Relaxed structures: Pnma Ca2Ge(100) on F-43m AlSb(111)A

3 cells of Ca2Ge(100) on 8 of AlSb(111)A, with [001] along [10-1]; the film is strained by +4.4% and −3.1% in the plane and −0.3% along its normal. The learned potential PET-MAD placed the film on the substrate, for up to three pairs of terminations. DFT then relaxed up to 6 Å on each side of the interface, with the rest of the substrate held and the rest of the film rigid, and the same atoms of each slab alone.

The interface (56 Al, 72 Ca, 36 Ge and 56 Sb atoms), relaxed in r2SCAN+rVV10:
220
Lattice="8.7189 0 0 0 15.1016 0 0 0 60.48" pbc="T T F"
Al 0.002 5.039 7.129
Al 4.361 12.589 7.129
Sb 4.36 2.517 7.865
Sb 0.001 10.068 7.865
Sb 0.002 2.628 8.239
Sb 2.092 6.245 8.239
Sb 6.631 6.24 8.242
Sb 4.361 10.179 8.239
Sb 2.272 13.791 8.242
Sb 6.452 13.796 8.239
Al 0.003 0.008 8.797
Al 4.362 7.559 8.797
Al 4.361 0.185 9.12
Al 2.34 3.688 9.115
Al 6.38 3.685 9.115
Al 0.002 7.736 9.12
Al 2.021 11.236 9.115
Al 6.699 11.239 9.115
Sb 0.001 0 11.572
Sb 4.361 7.551 11.572
Sb 4.36 0.008 11.769
Sb 2.188 3.77 11.765
Sb 6.532 3.77 11.765
Sb 0 7.559 11.769
Sb 2.173 11.321 11.765
Sb 6.548 11.321 11.765
Al 2.18 1.258 12.591
Al 6.539 1.258 12.591
Al 0 5.034 12.591
Al 4.359 5.034 12.591
Al 2.18 8.809 12.591
Al 6.539 8.809 12.591
Al 0 12.585 12.591
Al 4.359 12.585 12.591
Sb 2.18 1.258 15.261
Sb 6.539 1.258 15.261
Sb 0 5.034 15.261
Sb 4.359 5.034 15.261
Sb 2.18 8.809 15.261
Sb 6.539 8.809 15.261
Sb 0 12.585 15.261
Sb 4.359 12.585 15.261
Al 0 2.517 16.151
Al 4.359 2.517 16.151
Al 2.18 6.292 16.151
Al 6.539 6.292 16.151
Al 0 10.068 16.151
Al 4.359 10.068 16.151
Al 2.18 13.843 16.151
Al 6.539 13.843 16.151
Sb 0 2.517 18.821
Sb 4.359 2.517 18.821
Sb 2.18 6.292 18.821
Sb 6.539 6.292 18.821
Sb 0 10.068 18.821
Sb 4.359 10.068 18.821
Sb 2.18 13.843 18.821
Sb 6.539 13.843 18.821
Al 0 0 19.71
Al 4.359 0 19.71
Al 2.18 3.775 19.71
Al 6.539 3.775 19.71
Al 0 7.551 19.71
Al 4.359 7.551 19.71
Al 2.18 11.326 19.71
Al 6.539 11.326 19.71
Sb 0 0 22.38
Sb 4.359 0 22.38
Sb 2.18 3.775 22.38
Sb 6.539 3.775 22.38
Sb 0 7.551 22.38
Sb 4.359 7.551 22.38
Sb 2.18 11.326 22.38
Sb 6.539 11.326 22.38
Al 2.18 1.258 23.27
Al 6.539 1.258 23.27
Al 0 5.034 23.27
Al 4.359 5.034 23.27
Al 2.18 8.809 23.27
Al 6.539 8.809 23.27
Al 0 12.585 23.27
Al 4.359 12.585 23.27
Sb 4.441 12.554 25.819
Sb 2.155 1.235 25.886
Sb 6.513 1.356 25.943
Sb 0.119 5.011 25.939
Sb 4.285 5.054 25.964
Sb 6.492 8.726 26.014
Sb 2.101 8.818 25.977
Sb 0.079 12.601 25.981
Al 6.578 13.897 26.662
Al 4.256 2.535 26.848
Al 6.588 6.114 26.757
Al 4.297 10.088 26.781
Al 2.312 13.86 26.818
Al 0.034 2.506 26.883
Al 8.631 10.085 26.877
Al 2.173 6.365 27.048
Al 3.527 13.552 29.007
Sb 6.646 5.654 29.347
Sb 6.252 14.128 29.257
Sb 3.895 10.848 29.355
Sb 0.238 2.138 29.53
Sb 3.947 2.301 29.508
Sb 8.277 10.051 29.596
Sb 2.187 6.545 29.804
Ca 5.183 8.23 30.105
Al 6.473 2.665 30.316
Al 8.325 7.423 30.498
Al 1.978 3.926 30.561
Al 6.205 11.836 30.589
Al 1.837 10.653 31.108
Sb 1.838 13.404 31.114
Ca 4.643 4.886 31.474
Ca 4.556 15.067 31.569
Ca 8.111 15.086 31.721
Ca 8.111 4.687 32.078
Ca 7.764 9.911 32.636
Ge 6.439 7.252 32.832
Ge 6.326 2.378 32.892
Ge 6.393 12.534 33.004
Ge 2.075 4.66 33.156
Ca 3.374 7.396 33.377
Ge 1.819 9.79 33.404
Ge 2.065 14.796 33.399
Ca 3.521 12.172 33.585
Ca 3.459 2.249 33.753
Ca 0.074 2.175 34.735
Ca 0.097 7.258 34.722
Ca 0.171 12.514 34.678
Ca 5.651 4.83 34.97
Ca 5.643 14.756 34.981
Ca 5.471 9.731 35.164
Ca 2.158 4.73 36.077
Ca 2.098 9.801 36.198
Ca 2.201 14.763 36.254
Ge 3.681 7.258 36.593
Ge 3.668 2.208 36.768
Ge 3.687 12.243 36.77
Ge 8.026 4.725 36.852
Ge 8.026 9.759 36.852
Ge 8.026 14.793 36.852
Ca 6.511 2.208 37.516
Ca 6.511 7.242 37.516
Ca 6.511 12.275 37.516
Ca 1.258 2.223 38.579
Ca 1.258 7.257 38.579
Ca 1.258 12.29 38.579
Ca 4.431 4.72 38.829
Ca 4.431 9.754 38.829
Ca 4.431 14.788 38.829
Ca 7.899 4.737 39.889
Ca 7.899 9.771 39.889
Ca 7.899 14.805 39.889
Ge 6.388 2.215 40.548
Ge 6.388 7.248 40.548
Ge 6.388 12.282 40.548
Ge 2.029 4.733 40.653
Ge 2.029 9.767 40.653
Ge 2.029 14.8 40.653
Ca 3.541 2.219 41.311
Ca 3.541 7.253 41.311
Ca 3.541 12.287 41.311
Ca 0.074 2.203 42.372
Ca 0.074 7.237 42.372
Ca 0.074 12.271 42.372
Ca 5.617 4.738 42.621
Ca 5.617 9.772 42.621
Ca 5.617 14.806 42.621
Ca 2.154 4.724 43.686
Ca 2.154 9.758 43.686
Ca 2.154 14.791 43.686
Ge 3.666 2.208 44.349
Ge 3.666 7.242 44.349
Ge 3.666 12.276 44.349
Ge 8.026 4.725 44.443
Ge 8.026 9.759 44.443
Ge 8.026 14.793 44.443
Ca 6.511 2.208 45.107
Ca 6.511 7.242 45.107
Ca 6.511 12.275 45.107
Ca 1.258 2.223 46.17
Ca 1.258 7.257 46.17
Ca 1.258 12.29 46.17
Ca 4.431 4.72 46.42
Ca 4.431 9.754 46.42
Ca 4.431 14.788 46.42
Ca 7.899 4.737 47.48
Ca 7.899 9.771 47.48
Ca 7.899 14.805 47.48
Ge 6.388 2.215 48.139
Ge 6.388 7.248 48.139
Ge 6.388 12.282 48.139
Ge 2.029 4.733 48.244
Ge 2.029 9.767 48.244
Ge 2.029 14.8 48.244
Ca 3.541 2.212 48.831
Ca 3.541 7.246 48.831
Ca 3.541 12.28 48.831
Ca 0.087 2.216 49.962
Ca 0.087 7.25 49.962
Ca 0.087 12.284 49.962
Ca 5.624 4.734 50.298
Ca 5.624 9.768 50.298
Ca 5.624 14.802 50.298
Ca 2.262 4.733 51.238
Ca 2.262 9.767 51.238
Ca 2.262 14.801 51.238
Ge 3.603 2.216 51.767
Ge 3.603 7.25 51.767
Ge 3.603 12.284 51.767
Ge 8.111 4.739 52.338
Ge 8.111 9.773 52.338
Ge 8.111 14.807 52.338
Ca 6.242 2.218 52.86
Ca 6.242 7.252 52.86
Ca 6.242 12.286 52.86
Ca 1.119 2.215 53.417
Ca 1.119 7.249 53.417
Ca 1.119 12.283 53.417

The strained slab of Pnma Ca2Ge(100) alone (72 Ca and 36 Ge atoms), relaxed in r2SCAN+rVV10:
108
Lattice="8.7189 0 0 0 15.1016 0 0 0 35.84" pbc="T T F"
Ca 4.62 4.736 6.993
Ca 4.62 9.771 6.993
Ca 4.621 14.802 6.993
Ca 8.213 4.732 7.522
Ca 8.213 9.766 7.521
Ca 8.214 14.801 7.524
Ge 6.332 2.217 8.096
Ge 6.332 7.251 8.096
Ge 6.332 12.284 8.095
Ge 2.129 4.736 8.635
Ge 2.129 9.77 8.634
Ge 2.131 14.803 8.634
Ca 3.457 2.218 9.163
Ca 3.457 7.252 9.162
Ca 3.458 12.286 9.165
Ca 0.072 2.218 10.097
Ca 0.072 7.25 10.095
Ca 0.072 12.282 10.095
Ca 5.628 4.732 10.447
Ca 5.629 9.763 10.447
Ca 5.629 14.8 10.447
Ca 2.161 4.737 11.572
Ca 2.161 9.77 11.572
Ca 2.161 14.804 11.571
Ge 3.693 2.219 12.207
Ge 3.694 7.253 12.207
Ge 3.693 12.286 12.208
Ge 8.038 4.729 12.263
Ge 8.038 9.763 12.263
Ge 8.038 14.797 12.263
Ca 6.522 2.212 12.927
Ca 6.522 7.245 12.927
Ca 6.522 12.279 12.927
Ca 1.269 2.227 13.99
Ca 1.269 7.261 13.99
Ca 1.269 12.294 13.99
Ca 4.443 4.724 14.24
Ca 4.443 9.758 14.24
Ca 4.443 14.792 14.24
Ca 7.91 4.741 15.3
Ca 7.91 9.775 15.3
Ca 7.91 14.809 15.3
Ge 6.399 2.218 15.959
Ge 6.399 7.252 15.959
Ge 6.399 12.286 15.959
Ge 2.04 4.737 16.064
Ge 2.04 9.771 16.064
Ge 2.04 14.804 16.064
Ca 3.553 2.223 16.723
Ca 3.553 7.256 16.723
Ca 3.553 12.29 16.723
Ca 0.085 2.207 17.783
Ca 0.085 7.241 17.783
Ca 0.085 12.275 17.783
Ca 5.628 4.742 18.032
Ca 5.628 9.776 18.032
Ca 5.628 14.81 18.032
Ca 2.165 4.728 19.097
Ca 2.165 9.761 19.097
Ca 2.165 14.795 19.097
Ge 3.677 2.212 19.76
Ge 3.677 7.246 19.76
Ge 3.677 12.28 19.76
Ge 8.038 4.729 19.854
Ge 8.038 9.763 19.854
Ge 8.038 14.797 19.854
Ca 6.522 2.212 20.518
Ca 6.522 7.245 20.518
Ca 6.522 12.279 20.518
Ca 1.269 2.227 21.581
Ca 1.269 7.261 21.581
Ca 1.269 12.294 21.581
Ca 4.443 4.724 21.831
Ca 4.443 9.758 21.831
Ca 4.443 14.792 21.831
Ca 7.91 4.741 22.89
Ca 7.91 9.775 22.89
Ca 7.91 14.809 22.89
Ge 6.399 2.218 23.55
Ge 6.399 7.252 23.55
Ge 6.399 12.286 23.55
Ge 2.04 4.737 23.655
Ge 2.04 9.771 23.655
Ge 2.04 14.804 23.655
Ca 3.553 2.216 24.242
Ca 3.553 7.25 24.242
Ca 3.553 12.284 24.242
Ca 0.099 2.22 25.373
Ca 0.099 7.254 25.373
Ca 0.099 12.288 25.373
Ca 5.635 4.738 25.709
Ca 5.635 9.772 25.709
Ca 5.635 14.805 25.709
Ca 2.273 4.737 26.649
Ca 2.273 9.771 26.649
Ca 2.273 14.805 26.649
Ge 3.614 2.22 27.178
Ge 3.614 7.254 27.178
Ge 3.614 12.288 27.178
Ge 8.122 4.743 27.749
Ge 8.122 9.777 27.749
Ge 8.122 14.811 27.749
Ca 6.254 2.222 28.271
Ca 6.254 7.256 28.271
Ca 6.254 12.29 28.271
Ca 1.13 2.219 28.828
Ca 1.13 7.253 28.828
Ca 1.13 12.287 28.828

The interface (56 Al, 72 Ca, 36 Ge and 56 Sb atoms), relaxed in r2SCAN+rVV10:
220
Lattice="8.7189 0 0 0 15.1016 0 0 0 60.48" pbc="T T F"
Sb 4.359 2.458 7.077
Sb 2.126 6.329 7.084
Sb 6.593 6.327 7.082
Sb 0 10.009 7.077
Sb 2.234 13.878 7.082
Sb 6.486 13.88 7.084
Al 4.357 0.007 8.245
Al 8.716 7.558 8.245
Al 2.756 4.11 8.316
Al 5.966 4.109 8.318
Al 4.362 6.901 8.318
Al 1.607 11.66 8.318
Al 7.115 11.661 8.316
Al 0.003 14.452 8.318
Sb 0.003 0.021 10.907
Sb 4.361 0.006 10.924
Sb 2.175 3.778 10.908
Sb 6.551 3.775 10.908
Sb 0.002 7.557 10.924
Sb 4.363 7.572 10.907
Sb 2.192 11.326 10.908
Sb 6.535 11.329 10.908
Al 2.193 1.262 11.795
Al 6.529 1.259 11.794
Al 4.364 5.043 11.805
Al 0.002 5.053 11.794
Al 2.17 8.81 11.794
Al 6.553 8.812 11.795
Al 0.005 12.594 11.805
Al 4.361 12.604 11.794
Sb 2.18 1.258 14.473
Sb 6.539 1.258 14.473
Sb 0 5.034 14.473
Sb 4.359 5.034 14.473
Sb 2.18 8.809 14.473
Sb 6.539 8.809 14.473
Sb 0 12.585 14.473
Sb 4.359 12.585 14.473
Al 0 2.517 15.363
Al 4.359 2.517 15.363
Al 2.18 6.292 15.363
Al 6.539 6.292 15.363
Al 0 10.068 15.363
Al 4.359 10.068 15.363
Al 2.18 13.843 15.363
Al 6.539 13.843 15.363
Sb 0 2.517 18.033
Sb 4.359 2.517 18.033
Sb 2.18 6.292 18.033
Sb 6.539 6.292 18.033
Sb 0 10.068 18.033
Sb 4.359 10.068 18.033
Sb 2.18 13.843 18.033
Sb 6.539 13.843 18.033
Al 0 0 18.922
Al 4.359 0 18.922
Al 2.18 3.775 18.922
Al 6.539 3.775 18.922
Al 0 7.551 18.922
Al 4.359 7.551 18.922
Al 2.18 11.326 18.922
Al 6.539 11.326 18.922
Sb 0 0 21.592
Sb 4.359 0 21.592
Sb 2.18 3.775 21.592
Sb 6.539 3.775 21.592
Sb 0 7.551 21.592
Sb 4.359 7.551 21.592
Sb 2.18 11.326 21.592
Sb 6.539 11.326 21.592
Al 2.18 1.258 22.482
Al 6.539 1.258 22.482
Al 0 5.034 22.482
Al 4.359 5.034 22.482
Al 2.18 8.809 22.482
Al 6.539 8.809 22.482
Al 0 12.585 22.482
Al 4.359 12.585 22.482
Sb 2.18 1.258 25.152
Sb 6.539 1.258 25.152
Sb 0 5.034 25.152
Sb 4.359 5.034 25.152
Sb 2.18 8.809 25.152
Sb 6.539 8.809 25.152
Sb 0 12.585 25.152
Sb 4.359 12.585 25.152
Al 4.37 2.53 25.972
Al 8.7 2.558 26.034
Al 2.182 6.297 25.965
Al 0.001 10.068 26.037
Al 2.184 13.824 26.026
Al 6.554 13.854 25.994
Al 6.553 6.291 26.111
Al 4.326 10.065 26.12
Sb 4.35 2.571 28.595
Sb 2.387 6.404 28.56
Sb 6.699 14.047 28.643
Sb 8.59 2.93 28.675
Sb 2.289 13.874 28.689
Sb 6.648 6.397 28.836
Sb 8.681 10.043 28.753
Sb 4.145 10.107 28.86
Al 0.29 0.439 29.328
Al 6.386 11.457 29.395
Al 2.29 3.965 29.615
Al 4.503 0.092 29.677
Al 0.31 7.361 29.878
Al 4.425 7.505 29.926
Al 6.209 3.963 29.975
Al 1.934 11.483 30.016
Ca 8.033 13.478 31.495
Ca 3.783 2.2 31.728
Ca 8.169 9.788 31.719
Ca 0.149 4.068 31.752
Sb 0.921 0.835 31.958
Sb 5.509 11.715 32.042
Ca 3.249 13.855 32.071
Ca 3.197 9.228 32.195
Ca 3.133 5.454 32.447
Ca 6.502 6.885 32.379
Ge 0.729 7.179 32.356
Ge 5.929 4.03 32.618
Ge 1.427 11.635 32.763
Ge 5.864 9.563 33.557
Ge 5.868 13.989 33.625
Ca 7.161 1.589 33.671
Ge 1.716 2.626 33.924
Ca 7.588 11.766 34.534
Ca 0.435 8.624 35.02
Ca 3.71 11.656 34.999
Ca 0.792 14.729 34.951
Ca 3.946 1.571 35.4
Ca 0.121 4.432 35.446
Ca 5.417 4.649 35.763
Ca 5.623 9.075 36.365
Ca 5.806 14.157 36.512
Ge 7.036 1.814 36.735
Ge 7.268 6.683 36.898
Ge 2.824 4.188 37.081
Ge 2.824 9.222 37.081
Ge 2.824 14.256 37.081
Ge 7.171 11.663 37.333
Ca 1.308 1.671 37.745
Ca 1.308 6.704 37.745
Ca 1.308 11.738 37.745
Ca 4.775 1.685 38.808
Ca 4.775 6.719 38.808
Ca 4.775 11.753 38.808
Ca 7.948 4.183 39.058
Ca 7.948 9.217 39.058
Ca 7.948 14.25 39.058
Ca 2.697 4.2 40.117
Ca 2.697 9.234 40.117
Ca 2.697 14.268 40.117
Ge 1.186 1.677 40.777
Ge 1.186 6.711 40.777
Ge 1.186 11.745 40.777
Ge 5.545 4.196 40.882
Ge 5.545 9.229 40.882
Ge 5.545 14.263 40.882
Ca 7.058 1.681 41.54
Ca 7.058 6.715 41.54
Ca 7.058 11.749 41.54
Ca 3.59 1.666 42.601
Ca 3.59 6.7 42.601
Ca 3.59 11.734 42.601
Ca 0.415 4.201 42.85
Ca 0.415 9.235 42.85
Ca 0.415 14.269 42.85
Ca 5.67 4.186 43.915
Ca 5.67 9.22 43.915
Ca 5.67 14.254 43.915
Ge 7.182 1.671 44.578
Ge 7.182 6.705 44.578
Ge 7.182 11.739 44.578
Ge 2.824 4.188 44.672
Ge 2.824 9.222 44.672
Ge 2.824 14.256 44.672
Ca 1.308 1.671 45.336
Ca 1.308 6.704 45.336
Ca 1.308 11.738 45.336
Ca 4.775 1.685 46.399
Ca 4.775 6.719 46.399
Ca 4.775 11.753 46.399
Ca 7.948 4.183 46.649
Ca 7.948 9.217 46.649
Ca 7.948 14.25 46.649
Ca 2.697 4.2 47.708
Ca 2.697 9.234 47.708
Ca 2.697 14.268 47.708
Ge 1.186 1.677 48.368
Ge 1.186 6.711 48.368
Ge 1.186 11.745 48.368
Ge 5.545 4.196 48.473
Ge 5.545 9.229 48.473
Ge 5.545 14.263 48.473
Ca 7.058 1.675 49.06
Ca 7.058 6.709 49.06
Ca 7.058 11.742 49.06
Ca 3.604 1.679 50.191
Ca 3.604 6.713 50.191
Ca 3.604 11.747 50.191
Ca 0.421 4.197 50.527
Ca 0.421 9.23 50.527
Ca 0.421 14.264 50.527
Ca 5.778 4.196 51.467
Ca 5.778 9.229 51.467
Ca 5.778 14.263 51.467
Ge 7.119 1.679 51.996
Ge 7.119 6.713 51.996
Ge 7.119 11.747 51.996
Ge 2.909 4.202 52.567
Ge 2.909 9.236 52.567
Ge 2.909 14.269 52.567
Ca 1.04 1.681 53.089
Ca 1.04 6.715 53.089
Ca 1.04 11.749 53.089
Ca 4.635 1.678 53.646
Ca 4.635 6.712 53.646
Ca 4.635 11.745 53.646
